Relaxed point defects in K2Y4Sn2S11 (P4/ncc)

Each is one defect in a periodic cell, named by the atoms that it adds and removes. Nearby atoms may have rearranged, and its site needn't be the most stable one. Unless it was free, the lattice is the bulk crystal's, which may come from another functional.

P in place of one S atom (K8PS43Sn8Y16, charge -1), relaxed in r2SCAN+rVV10:
76
Lattice="8.599 0 0 0 8.599 0 0 0 28.0075" pbc="T T T"
S 4.812 1.241 1.233
S 8.113 3.036 1.223
S 3.067 4.78 1.229
S 1.265 8.096 1.233
Y 7.381 0.435 1.506
Y 5.546 3.84 1.531
Y 0.465 5.517 1.556
S 6.461 6.439 1.605
Y 3.863 7.356 1.559
K 2.194 2.126 3.987
S 7.857 0.623 4.12
S 0.648 5.024 4.115
S 3.688 7.786 4.129
S 5.098 3.648 4.156
Sn 6.492 2.135 5.344
K 6.438 6.429 5.447
Sn 1.992 6.591 5.394
S 5.188 0.872 6.994
S 7.749 3.433 7.002
S 3.321 5.252 7.003
P 0.654 7.932 6.985
K 2.172 2.178 8.538
Sn 1.969 6.592 8.597
Sn 6.478 2.138 8.652
S 4.955 3.519 9.843
S 7.983 0.764 9.875
S 0.773 4.907 9.877
S 3.533 7.948 9.871
K 6.45 6.443 10.032
S 2.158 2.142 12.394
Y 1.236 4.741 12.441
Y 3.078 8.14 12.434
Y 8.161 1.225 12.492
Y 4.754 3.061 12.467
S 5.559 0.491 12.765
S 7.351 3.79 12.774
S 3.813 5.539 12.766
S 0.501 7.342 12.767
S 8.112 1.244 15.31
S 4.792 3.033 15.294
S 1.252 4.784 15.296
S 3.053 8.092 15.292
Y 5.538 0.431 15.54
Y 7.362 3.848 15.545
Y 3.854 5.525 15.536
Y 0.453 7.35 15.538
S 6.452 6.439 15.704
K 2.15 2.139 17.488
S 5.047 0.617 18.174
S 7.851 3.662 18.182
S 3.672 5.031 18.181
S 0.632 7.842 18.182
Sn 6.447 2.138 19.337
Sn 2.155 6.44 19.345
K 6.45 6.438 19.471
S 7.717 0.865 21.004
S 5.179 3.414 21.006
S 0.879 5.168 21.009
S 3.437 7.717 21.002
K 2.156 2.147 22.516
Sn 6.451 2.141 22.673
Sn 2.161 6.444 22.666
S 4.926 0.745 23.835
S 7.983 3.537 23.827
S 3.565 4.921 23.826
S 0.762 7.97 23.828
K 6.464 6.446 24.502
S 2.164 2.143 26.316
Y 4.756 1.232 26.47
Y 8.169 3.054 26.462
Y 3.079 4.744 26.471
Y 1.254 8.141 26.471
S 7.359 0.481 26.699
S 5.568 3.802 26.711
S 0.511 5.539 26.709
S 3.819 7.344 26.715

P in place of one S atom (K8PS43Sn8Y16, charge +1), loosely relaxed in r2SCAN+rVV10:
76
Lattice="8.599 0 0 0 8.599 0 0 0 28.0075" pbc="T T T"
S 5.054 1.021 1.184
Y 7.585 0.184 1.326
S 8.356 2.766 1.334
S 3.293 4.564 1.28
S 1.477 7.903 1.296
Y 5.782 3.607 1.495
Y 4.104 7.142 1.477
Y 0.688 5.306 1.559
S 6.693 6.222 1.664
K 2.403 1.985 3.53
S 5.316 3.196 4.113
S 4.095 7.692 4.075
S 0.836 5.015 4.209
S 7.961 8.483 5.009
Sn 2.3 6.6 5.212
Sn 6.456 1.794 5.644
K 6.247 5.848 5.687
P 1.043 8.52 6.34
S 7.666 3.296 7.103
S 3.182 5.545 7.198
S 4.96 0.84 7.266
Sn 1.594 6.939 8.538
K 1.971 2.602 8.664
Sn 6.271 2.218 8.848
S 0.338 5.313 9.756
S 3.07 8.315 9.811
S 7.864 0.829 9.904
S 4.81 3.76 9.859
K 6.088 6.717 10.561
S 1.956 2.397 12.316
Y 1.021 4.986 12.394
Y 7.979 1.44 12.527
Y 4.554 3.278 12.501
Y 2.847 8.388 12.478
S 5.36 0.697 12.705
S 7.163 3.998 12.736
S 3.609 5.775 12.692
S 0.302 7.552 12.772
S 1.094 4.968 15.204
S 7.946 1.42 15.298
S 4.634 3.219 15.261
S 2.882 8.288 15.274
Y 5.374 0.61 15.535
Y 7.211 4.03 15.547
Y 3.685 5.708 15.518
Y 0.287 7.521 15.556
S 6.287 6.618 15.656
K 2.025 2.259 17.527
S 3.59 5.089 18.123
S 4.959 0.773 18.17
S 7.771 3.814 18.152
S 0.564 7.892 18.192
Sn 6.444 2.228 19.315
Sn 2.08 6.461 19.331
K 6.344 6.551 19.406
S 7.785 0.87 20.882
S 0.873 5.115 20.995
S 3.453 7.659 20.987
S 5.254 3.441 21.082
K 2.293 2.005 22.382
Sn 6.58 2.07 22.623
Sn 2.231 6.318 22.629
S 5.103 0.607 23.783
S 8.173 3.361 23.835
S 3.621 4.786 23.813
S 0.864 7.85 23.838
K 6.597 6.251 24.153
Y 4.948 1.041 26.387
S 2.367 1.943 26.369
Y 8.384 2.872 26.422
Y 3.283 4.541 26.441
Y 1.471 7.931 26.414
S 7.566 0.273 26.699
S 5.782 3.605 26.733
S 4.03 7.141 26.703
S 0.717 5.341 26.775

P in place of one S atom (K8PS43Sn8Y16, atomic moments summing to 0.4 μB), loosely relaxed in r2SCAN+rVV10:
76
Lattice="8.599 0 0 0 8.599 0 0 0 28.0075" pbc="T T T"
S 4.798 1.238 1.248
S 1.255 8.099 1.25
S 8.109 3.036 1.253
S 3.048 4.777 1.254
Y 7.365 0.435 1.514
Y 5.538 3.839 1.52
Y 0.447 5.528 1.532
Y 3.853 7.349 1.533
S 6.448 6.438 1.653
K 2.149 2.155 3.509
S 7.842 0.613 4.145
S 5.049 3.632 4.145
S 0.617 5.033 4.139
S 3.655 7.847 4.142
Sn 6.455 2.134 5.34
Sn 2.094 6.483 5.332
K 6.332 6.404 5.363
S 5.182 0.867 7.009
S 7.745 3.417 6.988
S 3.39 5.208 7
P 0.689 7.778 7.006
K 2.203 2.265 8.634
Sn 6.472 2.15 8.657
Sn 2.11 6.493 8.672
S 3.552 7.988 9.849
S 7.997 0.768 9.851
S 4.973 3.556 9.851
S 0.754 4.928 9.867
K 6.447 6.458 10.473
S 2.161 2.154 12.349
Y 8.163 1.24 12.484
Y 4.759 3.067 12.476
Y 1.247 4.749 12.473
Y 3.069 8.156 12.463
S 5.561 0.495 12.739
S 3.818 5.556 12.744
S 0.498 7.348 12.749
S 7.358 3.806 12.755
S 8.114 1.256 15.28
S 4.798 3.041 15.273
S 1.259 4.797 15.277
S 3.055 8.101 15.27
Y 5.544 0.44 15.543
Y 3.861 5.532 15.543
Y 0.452 7.365 15.545
Y 7.367 3.857 15.551
S 6.455 6.449 15.655
K 2.156 2.144 17.562
S 5.067 0.618 18.163
S 7.846 3.67 18.169
S 3.681 5.047 18.169
S 0.634 7.837 18.173
Sn 6.455 2.143 19.341
Sn 2.158 6.441 19.347
K 6.455 6.443 19.507
S 7.731 0.866 21.002
S 5.179 3.417 21.004
S 0.88 5.162 21.003
S 3.437 7.719 21.003
K 2.158 2.141 22.499
Sn 6.456 2.141 22.664
Sn 2.16 6.44 22.659
S 4.932 0.748 23.838
S 7.982 3.529 23.84
S 3.554 4.917 23.837
S 0.763 7.963 23.834
K 6.458 6.439 24.443
S 2.155 2.14 26.351
Y 4.747 1.228 26.456
Y 8.164 3.051 26.459
Y 3.073 4.734 26.463
Y 1.24 8.143 26.461
S 7.347 0.481 26.726
S 5.563 3.797 26.731
S 0.504 5.54 26.732
S 3.807 7.337 26.734
